Relaxed structures from a DFT study of the gas-phase reaction H2O + cyclo[OSiH2OSiH2OSiH2OSiH2] → HOSiH2OSiH2OSiH2OSiH2OH; second reactant: a molecular model of a siloxane ring of four Si, surface modeled: silica

They can include metastable forms and fragments. Learned potentials proposed many of the starting structures.

A free molecule (10 H, 5 O and 4 Si atoms, singlet), relaxed in ωB97X-D3(BJ):
19
pbc="F F F"
O 0.561 -1.338 1.161
H 0.148 -1.028 1.975
Si 2.062 -0.743 0.78
H 2.964 -0.882 1.946
H 2.503 -1.547 -0.375
O 1.993 0.835 0.392
Si 0.977 2.062 0.022
H 1.542 3.302 0.593
H 0.835 2.151 -1.448
O -0.481 1.806 0.709
Si -1.884 0.989 0.508
H -2.026 0.06 1.659
H -2.996 1.961 0.478
O -1.888 0.16 -0.889
Si -1.103 -1.04 -1.689
H 0.294 -0.574 -1.899
H -1.803 -1.261 -2.969
O -1.121 -2.46 -0.878
H -0.577 -2.451 -0.077
